Relaxed structures from a DFT study of SiH4 adsorbed on hydroxylated wurtzite ZnO(0001), with 5.6 bridging OH per nm²

They can include metastable forms and reference structures, such as a clean host or a free molecule. Learned potentials proposed many of the starting structures, and made any amorphous part.

A slab (H16O54SiZn48), relaxed in r2SCAN+rVV10 with the first 54 atoms held:
119
Lattice="11.174 0 0 -5.587 9.677 0 0 0 29" pbc="T T F"
H 0.863 1.576 5
H 6.45 1.576 5
H 0.863 4.802 5
H 6.45 4.801 5
H 0.863 8.027 5
H 6.45 8.027 5
O 0.86 1.577 5.964
O 6.447 1.577 5.964
O 3.672 3.197 5.997
O 9.259 3.197 5.997
O 0.86 4.803 5.964
O 6.447 4.803 5.964
O -1.915 6.423 5.997
O 3.672 6.423 5.997
O 0.86 8.028 5.964
O 6.447 8.029 5.964
O -1.915 9.648 5.997
O 3.672 9.649 5.997
Zn 4.475 1.585 6.592
Zn 10.062 1.585 6.592
Zn 1.898 3.19 6.626
Zn 7.486 3.19 6.626
Zn -1.112 4.81 6.592
Zn 4.475 4.81 6.592
Zn -3.688 6.416 6.626
Zn 1.899 6.416 6.626
Zn -1.112 8.036 6.592
Zn 4.475 8.036 6.592
Zn -3.688 9.642 6.626
Zn 1.898 9.642 6.626
O 4.606 1.587 8.586
O 10.193 1.587 8.586
O 1.752 3.179 8.559
O 7.339 3.179 8.559
O -0.981 4.812 8.586
O 4.606 4.812 8.586
O 1.752 6.405 8.559
O 7.339 6.405 8.559
O -0.981 8.038 8.586
O 4.606 8.038 8.586
O -3.836 9.63 8.559
O 1.752 9.63 8.559
Zn 3.638 3.2 9.166
Zn 9.225 3.2 9.166
Zn -1.949 6.425 9.166
Zn 3.638 6.425 9.166
Zn -1.949 9.651 9.166
Zn 3.638 9.651 9.166
Zn 0.864 1.565 9.272
Zn 6.451 1.565 9.272
Zn 0.864 4.791 9.272
Zn 6.451 4.79 9.272
Zn 0.864 8.016 9.272
Zn 6.451 8.016 9.272
O 3.601 3.166 11.146
O 9.163 3.202 11.12
O -1.995 6.439 11.136
O 3.571 6.414 11.119
O 3.605 9.646 11.108
O 0.88 1.591 11.221
O 0.894 4.784 11.226
O 6.473 4.818 11.225
O 0.875 7.997 11.223
O 6.476 8.013 11.218
O -1.984 9.655 11.16
O 6.463 1.578 11.252
Zn 10.139 1.592 11.675
Zn -1.024 4.813 11.667
Zn 4.553 4.806 11.666
Zn -1.021 8.033 11.738
Zn 4.559 8.021 11.658
Zn 4.562 1.581 11.78
Zn 7.369 3.214 11.935
Zn -3.831 9.642 11.905
Zn 1.798 9.605 11.884
Zn 1.792 3.184 11.974
Zn 1.776 6.393 11.963
Zn 7.378 6.418 11.97
O 10.086 1.599 13.593
O -1.059 4.81 13.582
O 4.531 4.825 13.582
O 4.532 8.028 13.572
O -1.009 8.062 13.688
O 4.597 1.558 13.773
O -3.856 9.646 13.895
O 1.839 9.562 13.86
O 1.822 3.164 13.974
O 7.361 3.241 13.961
O 1.79 6.365 13.967
O 7.392 6.426 13.976
Zn 9.291 3.216 14.313
Zn 3.704 6.435 14.302
Zn -1.974 9.629 14.251
Zn 3.733 9.636 14.299
Zn 6.497 1.511 14.359
Zn 3.732 3.23 14.383
Zn -1.869 6.41 14.356
Zn 0.649 1.58 14.573
Zn 0.658 4.754 14.593
Zn 6.239 4.852 14.575
Zn 0.745 7.935 14.638
Zn 6.245 8.037 14.564
O -0.323 3.159 15.682
O -0.378 6.251 15.719
O 5.237 6.519 15.704
O 5.276 9.659 15.678
O 5.059 3.601 15.916
H -1.645 9.309 16.033
H 0.551 8.819 16.076
O 6.143 1.392 16.367
H 5.698 2.315 16.423
H 10.718 0.022 16.627
H -0.439 3.201 16.635
H 4.726 4.19 16.599
H 5.121 6.661 16.647
H -0.456 6.363 16.669
Si 5.083 0.201 16.934
H 4.155 1.201 17.605
H -0.265 8.963 18.092

A slab (H16O54SiZn48), relaxed in r2SCAN+rVV10 with the first 54 atoms held:
119
Lattice="11.174 0 0 -5.587 9.677 0 0 0 29" pbc="T T F"
H 0.863 1.576 5
H 6.45 1.576 5
H 0.863 4.802 5
H 6.45 4.801 5
H 0.863 8.027 5
H 6.45 8.027 5
O 0.86 1.577 5.964
O 6.447 1.577 5.964
O 3.672 3.197 5.997
O 9.259 3.197 5.997
O 0.86 4.803 5.964
O 6.447 4.803 5.964
O -1.915 6.423 5.997
O 3.672 6.423 5.997
O 0.86 8.028 5.964
O 6.447 8.029 5.964
O -1.915 9.648 5.997
O 3.672 9.649 5.997
Zn 4.475 1.585 6.592
Zn 10.062 1.585 6.592
Zn 1.898 3.19 6.626
Zn 7.486 3.19 6.626
Zn -1.112 4.81 6.592
Zn 4.475 4.81 6.592
Zn -3.688 6.416 6.626
Zn 1.899 6.416 6.626
Zn -1.112 8.036 6.592
Zn 4.475 8.036 6.592
Zn -3.688 9.642 6.626
Zn 1.898 9.642 6.626
O 4.606 1.587 8.586
O 10.193 1.587 8.586
O 1.752 3.179 8.559
O 7.339 3.179 8.559
O -0.981 4.812 8.586
O 4.606 4.812 8.586
O 1.752 6.405 8.559
O 7.339 6.405 8.559
O -0.981 8.038 8.586
O 4.606 8.038 8.586
O -3.836 9.63 8.559
O 1.752 9.63 8.559
Zn 3.638 3.2 9.166
Zn 9.225 3.2 9.166
Zn -1.949 6.425 9.166
Zn 3.638 6.425 9.166
Zn -1.949 9.651 9.166
Zn 3.638 9.651 9.166
Zn 0.864 1.565 9.272
Zn 6.451 1.565 9.272
Zn 0.864 4.791 9.272
Zn 6.451 4.79 9.272
Zn 0.864 8.016 9.272
Zn 6.451 8.016 9.272
O 3.576 3.157 11.117
O 9.162 3.196 11.132
O 3.601 6.391 11.12
O -1.974 6.455 11.14
O 3.596 9.616 11.132
O -1.973 9.658 11.14
O 0.845 1.592 11.211
O 0.876 4.8 11.217
O 6.488 4.829 11.232
O 0.887 7.999 11.236
O 6.462 8.041 11.222
O 6.478 1.579 11.253
Zn 10.118 1.574 11.699
Zn -1.032 4.811 11.683
Zn 4.553 4.766 11.669
Zn 4.552 7.998 11.709
Zn 4.561 1.595 11.763
Zn -1.011 8.058 11.752
Zn 1.772 3.187 11.936
Zn 7.365 3.212 11.948
Zn 1.808 6.381 11.946
Zn 7.393 6.452 11.922
Zn 1.789 9.613 11.922
Zn -3.807 9.674 11.875
O 10.025 1.54 13.627
O 4.567 4.643 13.572
O -1.095 4.818 13.604
O 4.545 7.911 13.644
O 4.59 1.593 13.708
O -0.998 8.133 13.71
O 1.765 0.049 13.85
O 1.72 3.167 13.902
O 1.867 6.319 13.935
O -3.751 6.542 13.943
O 1.809 9.554 13.932
O 7.349 3.267 13.996
Zn 3.636 0.031 14.326
Zn 9.286 3.2 14.338
Zn -1.834 6.463 14.346
Zn 3.728 9.546 14.326
Zn 6.433 1.543 14.425
Zn 3.61 3.167 14.436
Zn 6.316 4.934 14.432
Zn 3.776 6.259 14.378
Zn 0.794 7.882 14.541
Zn 6.321 8.126 14.466
Zn 0.623 1.59 14.551
Zn 0.661 4.753 14.574
O -0.261 6.339 15.647
O -0.333 3.146 15.69
O 5.34 9.547 15.655
O 5.232 6.011 15.773
H 3.851 0.11 16.086
O 5.872 1.392 16.319
O 4.126 3.328 16.298
H 0.769 8.819 16.289
H 5.225 2.169 16.444
H 4.908 5.339 16.395
H -0.467 3.158 16.641
H -0.388 6.581 16.573
H 5.248 9.43 16.605
H 3.426 3.175 16.938
Si -0.412 9.575 16.962
H -1.037 8.22 17.351
H 5.159 0.43 18.358

A slab (H16O54SiZn48), relaxed in r2SCAN+rVV10 with the first 54 atoms held:
119
Lattice="11.174 0 0 -5.587 9.677 0 0 0 29" pbc="T T F"
H 0.863 1.576 5
H 6.45 1.576 5
H 0.863 4.802 5
H 6.45 4.801 5
H 0.863 8.027 5
H 6.45 8.027 5
O 0.86 1.577 5.964
O 6.447 1.577 5.964
O 3.672 3.197 5.997
O 9.259 3.197 5.997
O 0.86 4.803 5.964
O 6.447 4.803 5.964
O -1.915 6.423 5.997
O 3.672 6.423 5.997
O 0.86 8.028 5.964
O 6.447 8.029 5.964
O -1.915 9.648 5.997
O 3.672 9.649 5.997
Zn 4.475 1.585 6.592
Zn 10.062 1.585 6.592
Zn 1.898 3.19 6.626
Zn 7.486 3.19 6.626
Zn -1.112 4.81 6.592
Zn 4.475 4.81 6.592
Zn -3.688 6.416 6.626
Zn 1.899 6.416 6.626
Zn -1.112 8.036 6.592
Zn 4.475 8.036 6.592
Zn -3.688 9.642 6.626
Zn 1.898 9.642 6.626
O 4.606 1.587 8.586
O 10.193 1.587 8.586
O 1.752 3.179 8.559
O 7.339 3.179 8.559
O -0.981 4.812 8.586
O 4.606 4.812 8.586
O 1.752 6.405 8.559
O 7.339 6.405 8.559
O -0.981 8.038 8.586
O 4.606 8.038 8.586
O -3.836 9.63 8.559
O 1.752 9.63 8.559
Zn 3.638 3.2 9.166
Zn 9.225 3.2 9.166
Zn -1.949 6.425 9.166
Zn 3.638 6.425 9.166
Zn -1.949 9.651 9.166
Zn 3.638 9.651 9.166
Zn 0.864 1.565 9.272
Zn 6.451 1.565 9.272
Zn 0.864 4.791 9.272
Zn 6.451 4.79 9.272
Zn 0.864 8.016 9.272
Zn 6.451 8.016 9.272
O 3.581 3.169 11.126
O 9.184 3.185 11.123
O 3.611 6.387 11.14
O -1.972 6.452 11.13
O -1.981 9.649 11.144
O 3.588 9.619 11.12
O 0.859 1.559 11.217
O 6.479 1.587 11.247
O 0.882 4.802 11.21
O 6.461 4.836 11.239
O 0.885 7.996 11.233
O 6.459 8.059 11.223
Zn 4.554 1.584 11.743
Zn 10.131 1.556 11.706
Zn -1.025 4.812 11.665
Zn 4.541 4.761 11.732
Zn 4.553 8.018 11.716
Zn -1.014 8.055 11.758
Zn 1.759 3.175 11.917
Zn 7.384 3.227 11.896
Zn 1.803 6.383 11.94
Zn 7.392 6.468 11.894
Zn 1.789 9.612 11.909
Zn -3.793 9.658 11.957
O 10.029 1.52 13.628
O -1.093 4.801 13.577
O 4.509 7.971 13.647
O 4.611 1.599 13.683
O 4.539 4.649 13.677
O -0.988 8.085 13.71
O 1.817 0 13.942
O 1.681 3.16 13.868
O 7.378 3.318 13.94
O 1.846 6.315 13.944
O -3.746 6.541 13.891
O 1.765 9.588 13.905
Zn 6.437 1.633 14.309
Zn 9.313 3.184 14.316
Zn 3.755 6.319 14.341
Zn -1.853 6.43 14.33
Zn 3.718 -0.001 14.416
Zn 3.565 3.118 14.441
Zn 6.342 4.962 14.38
Zn 3.67 9.581 14.415
Zn 0.781 7.863 14.529
Zn 0.637 1.553 14.568
Zn 0.641 4.725 14.567
Zn 6.276 8.087 14.559
O -0.332 3.112 15.695
O -0.353 6.216 15.675
O 5.369 6.28 15.669
O 5.305 9.579 15.69
H 6.427 1.685 16.06
O 4.589 0.251 16.253
O 3.68 2.648 16.301
H 0.732 8.405 16.254
H 4.208 1.189 16.421
H 7.844 0.189 16.637
H -0.493 3.12 16.642
H 5.264 6.101 16.608
H -0.394 6.364 16.622
H 5.171 9.556 16.641
Si 6.294 0.221 16.706
H 2.928 2.899 16.842
H 6.152 0.349 18.18

A slab (H16O54SiZn48), relaxed in r2SCAN+rVV10 with the first 54 atoms held:
119
Lattice="11.174 0 0 -5.587 9.677 0 0 0 29" pbc="T T F"
H 0.863 1.576 5
H 6.45 1.576 5
H 0.863 4.802 5
H 6.45 4.801 5
H 0.863 8.027 5
H 6.45 8.027 5
O 0.86 1.577 5.964
O 6.447 1.577 5.964
O 3.672 3.197 5.997
O 9.259 3.197 5.997
O 0.86 4.803 5.964
O 6.447 4.803 5.964
O -1.915 6.423 5.997
O 3.672 6.423 5.997
O 0.86 8.028 5.964
O 6.447 8.029 5.964
O -1.915 9.648 5.997
O 3.672 9.649 5.997
Zn 4.475 1.585 6.592
Zn 10.062 1.585 6.592
Zn 1.898 3.19 6.626
Zn 7.486 3.19 6.626
Zn -1.112 4.81 6.592
Zn 4.475 4.81 6.592
Zn -3.688 6.416 6.626
Zn 1.899 6.416 6.626
Zn -1.112 8.036 6.592
Zn 4.475 8.036 6.592
Zn -3.688 9.642 6.626
Zn 1.898 9.642 6.626
O 4.606 1.587 8.586
O 10.193 1.587 8.586
O 1.752 3.179 8.559
O 7.339 3.179 8.559
O -0.981 4.812 8.586
O 4.606 4.812 8.586
O 1.752 6.405 8.559
O 7.339 6.405 8.559
O -0.981 8.038 8.586
O 4.606 8.038 8.586
O -3.836 9.63 8.559
O 1.752 9.63 8.559
Zn 3.638 3.2 9.166
Zn 9.225 3.2 9.166
Zn -1.949 6.425 9.166
Zn 3.638 6.425 9.166
Zn -1.949 9.651 9.166
Zn 3.638 9.651 9.166
Zn 0.864 1.565 9.272
Zn 6.451 1.565 9.272
Zn 0.864 4.791 9.272
Zn 6.451 4.79 9.272
Zn 0.864 8.016 9.272
Zn 6.451 8.016 9.272
O 3.579 3.192 11.128
O 9.171 3.192 11.127
O -2.007 6.419 11.127
O 3.582 6.418 11.127
O -2.005 9.643 11.127
O 3.58 9.643 11.127
O 0.886 1.57 11.229
O 6.473 1.574 11.23
O 0.887 4.803 11.228
O 6.473 4.8 11.23
O 0.887 8.026 11.23
O 6.473 8.024 11.23
Zn 4.556 1.579 11.675
Zn 10.144 1.578 11.675
Zn -1.03 4.808 11.674
Zn 4.555 4.806 11.676
Zn -1.03 8.031 11.678
Zn 4.557 8.031 11.678
Zn 1.773 3.187 11.953
Zn 7.368 3.187 11.955
Zn 1.781 6.414 11.958
Zn 7.366 6.412 11.959
Zn -3.805 9.636 11.957
Zn 1.779 9.639 11.959
O 4.531 1.58 13.603
O 10.124 1.576 13.601
O -1.051 4.809 13.6
O 4.531 4.803 13.604
O -1.053 8.031 13.604
O 4.534 8.029 13.605
O 1.782 3.187 13.957
O 7.391 3.188 13.96
O 1.8 6.418 13.966
O 7.382 6.411 13.968
O -3.786 9.634 13.965
O 1.796 9.642 13.968
Zn 3.706 3.191 14.287
Zn 9.308 3.193 14.3
Zn -1.874 6.419 14.308
Zn 3.715 6.417 14.316
Zn -1.872 9.643 14.315
Zn 3.714 9.642 14.308
Zn 0.677 1.565 14.564
Zn 6.263 1.581 14.566
Zn 0.675 4.811 14.566
Zn 6.263 4.797 14.566
Zn 0.675 8.03 14.569
Zn 6.262 8.024 14.569
O -0.319 3.197 15.713
O 5.29 3.192 15.696
O -0.309 6.419 15.697
O 5.273 6.415 15.7
O -0.313 9.647 15.699
O 5.281 9.646 15.696
H 2.425 1.958 16.618
H 2.431 4.415 16.604
H -0.434 6.415 16.649
H 5.158 9.663 16.649
H -0.53 3.208 16.65
H 5.229 3.194 16.655
H 5.137 6.413 16.651
H -0.449 9.658 16.65
Si 2.4 3.191 17.443
H 1.195 3.198 18.31
H 3.596 3.195 18.328

A slab (H16O54SiZn48), relaxed in r2SCAN+rVV10 with the first 54 atoms held:
119
Lattice="11.174 0 0 -5.587 9.677 0 0 0 29" pbc="T T F"
H 0.863 1.576 5
H 6.45 1.576 5
H 0.863 4.802 5
H 6.45 4.801 5
H 0.863 8.027 5
H 6.45 8.027 5
O 0.86 1.577 5.964
O 6.447 1.577 5.964
O 3.672 3.197 5.997
O 9.259 3.197 5.997
O 0.86 4.803 5.964
O 6.447 4.803 5.964
O -1.915 6.423 5.997
O 3.672 6.423 5.997
O 0.86 8.028 5.964
O 6.447 8.029 5.964
O -1.915 9.648 5.997
O 3.672 9.649 5.997
Zn 4.475 1.585 6.592
Zn 10.062 1.585 6.592
Zn 1.898 3.19 6.626
Zn 7.486 3.19 6.626
Zn -1.112 4.81 6.592
Zn 4.475 4.81 6.592
Zn -3.688 6.416 6.626
Zn 1.899 6.416 6.626
Zn -1.112 8.036 6.592
Zn 4.475 8.036 6.592
Zn -3.688 9.642 6.626
Zn 1.898 9.642 6.626
O 4.606 1.587 8.586
O 10.193 1.587 8.586
O 1.752 3.179 8.559
O 7.339 3.179 8.559
O -0.981 4.812 8.586
O 4.606 4.812 8.586
O 1.752 6.405 8.559
O 7.339 6.405 8.559
O -0.981 8.038 8.586
O 4.606 8.038 8.586
O -3.836 9.63 8.559
O 1.752 9.63 8.559
Zn 3.638 3.2 9.166
Zn 9.225 3.2 9.166
Zn -1.949 6.425 9.166
Zn 3.638 6.425 9.166
Zn -1.949 9.651 9.166
Zn 3.638 9.651 9.166
Zn 0.864 1.565 9.272
Zn 6.451 1.565 9.272
Zn 0.864 4.791 9.272
Zn 6.451 4.79 9.272
Zn 0.864 8.016 9.272
Zn 6.451 8.016 9.272
O 9.199 -0.001 11.119
O 3.607 3.157 11.137
O 9.17 3.216 11.133
O -2.011 6.45 11.135
O 3.581 6.428 11.116
O 0.857 1.571 11.233
O 6.487 1.597 11.228
O 0.89 4.76 11.234
O 6.46 4.793 11.21
O 0.889 8.005 11.238
O 6.435 7.995 11.203
O -1.944 9.658 11.181
Zn 10.115 1.614 11.742
Zn -1.039 4.827 11.678
Zn 4.552 4.81 11.675
Zn -1.003 8.004 11.742
Zn 4.529 8.043 11.708
Zn 4.619 1.616 11.79
Zn -3.828 9.6 11.814
Zn 1.814 3.154 11.936
Zn 1.794 6.377 11.93
Zn 7.337 6.395 11.944
Zn 1.803 9.651 11.899
Zn 7.369 3.216 11.985
O 4.458 4.824 13.57
O -1.031 4.93 13.599
O 4.469 8.088 13.623
O 10.102 1.689 13.691
O -0.986 8.033 13.736
O 4.675 1.575 13.781
O -3.792 9.543 13.806
O 1.773 6.3 13.938
O 7.296 6.419 13.91
O 1.833 9.639 13.859
O 1.829 3.054 13.971
O 7.383 3.286 13.962
Zn -1.911 9.672 13.995
Zn 3.697 6.435 14.345
Zn -2.001 6.459 14.339
Zn 9.304 0.023 14.412
Zn 0.75 1.448 14.389
Zn -1.888 3.331 14.381
Zn 0.744 4.674 14.412
Zn 0.866 8.029 14.437
Zn 3.763 3.216 14.453
Zn 6.165 4.838 14.638
Zn 6.222 8.01 14.575
Zn 6.52 1.593 14.702
O 11.025 0.087 15.652
O 5.226 6.549 15.678
O -0.508 3.843 15.847
O 4.974 3.723 15.915
H 6.597 1.434 16.266
O -1.487 6.321 16.291
O 0.641 7.809 16.343
H 5.389 2.978 16.372
H -1.144 5.396 16.366
H -0.686 6.913 16.442
H 2.98 8.843 16.486
H 10.933 0.075 16.609
H -0.242 3.272 16.574
H 5.1 6.359 16.612
Si 1.898 8.153 17.289
H 2.551 6.918 17.827
H 1.585 9.041 18.436
